Relaxed structures: I41/amd Sn(100) on P63/mmc Zr(10-11)

2 cells of Sn(100) on 2 of Zr(10-11), with [001] along [1-210]; the film is strained by +1.6% and +0.3% in the plane and −1.1% along its normal. The learned potential PET-MAD placed the film on the substrate, for up to three pairs of terminations. DFT then relaxed up to 6 Å on each side of the interface, with the rest of the substrate held and the rest of the film rigid, and the same atoms of each slab alone.

The interface (Sn16Zr20), relaxed in r2SCAN+rVV10:
36
Lattice="3.2363 0 0 0 11.7091 0 0 0 34.56" pbc="T T F"
Zr 3.23 1.281 6.927
Zr 1.612 7.136 6.927
Zr 3.226 4.511 7.315
Zr 1.608 10.366 7.315
Zr 1.626 2.523 9.198
Zr 0.008 8.378 9.198
Zr 1.617 5.689 9.689
Zr 3.235 11.543 9.689
Zr 0 3.852 11.721
Zr 1.618 9.707 11.721
Zr 1.618 1.148 12.131
Zr 0 7.003 12.131
Zr 1.621 5.16 14.19
Zr 0 11.041 14.257
Zr 3.22 2.459 14.546
Zr 1.643 8.319 14.512
Zr 3.121 6.53 16.625
Zr 1.751 0.681 16.699
Zr 1.312 3.771 17.001
Zr 0.569 9.569 16.99
Sn 3.199 1.951 19.042
Sn 1.742 7.764 19.031
Sn 2.839 4.951 19.309
Sn 2.267 10.795 19.306
Sn 1.076 7.851 21.917
Sn 0.349 2.009 21.96
Sn 0.224 4.973 22.131
Sn 0.166 10.734 22.057
Sn 1.785 2 24.923
Sn 2.208 4.928 24.923
Sn 1.785 7.854 24.923
Sn 2.208 10.782 24.923
Sn 0.306 2.008 27.611
Sn 0.431 4.935 27.614
Sn 0.306 7.863 27.611
Sn 0.431 10.79 27.614

The slab of P63/mmc Zr(10-11) alone (Zr20), relaxed in r2SCAN+rVV10:
20
Lattice="3.2363 0 0 0 11.7091 0 0 0 23.04" pbc="T T F"
Zr 3.23 1.281 6.517
Zr 1.612 7.136 6.517
Zr 3.226 4.511 6.905
Zr 1.608 10.366 6.905
Zr 1.626 2.523 8.788
Zr 0.008 8.378 8.788
Zr 1.617 5.689 9.279
Zr 3.235 11.543 9.279
Zr 0 3.852 11.31
Zr 1.618 9.707 11.31
Zr 1.618 1.148 11.72
Zr 0 7.003 11.72
Zr 1.623 5.207 13.772
Zr 3.232 11.061 13.772
Zr 0.028 2.522 14.216
Zr 1.641 8.377 14.217
Zr 1.627 0.555 16.117
Zr 0.003 6.411 16.117
Zr 1.637 3.756 16.534
Zr 0.031 9.611 16.535

The strained slab of I41/amd Sn(100) alone (Sn16), relaxed in r2SCAN+rVV10:
16
Lattice="3.2363 0 0 0 11.7091 0 0 0 21.6" pbc="T T F"
Sn 1.885 4.939 6.647
Sn 2.159 7.867 6.65
Sn 1.886 10.794 6.649
Sn 2.159 2.012 6.652
Sn 0.614 2.012 9.295
Sn 0.19 4.939 9.293
Sn 0.615 7.866 9.294
Sn 0.191 10.793 9.294
Sn 1.815 2.01 12.252
Sn 2.238 4.938 12.252
Sn 1.815 7.864 12.252
Sn 2.238 10.792 12.252
Sn 0.335 2.018 14.94
Sn 0.461 4.945 14.944
Sn 0.335 7.873 14.94
Sn 0.461 10.8 14.944
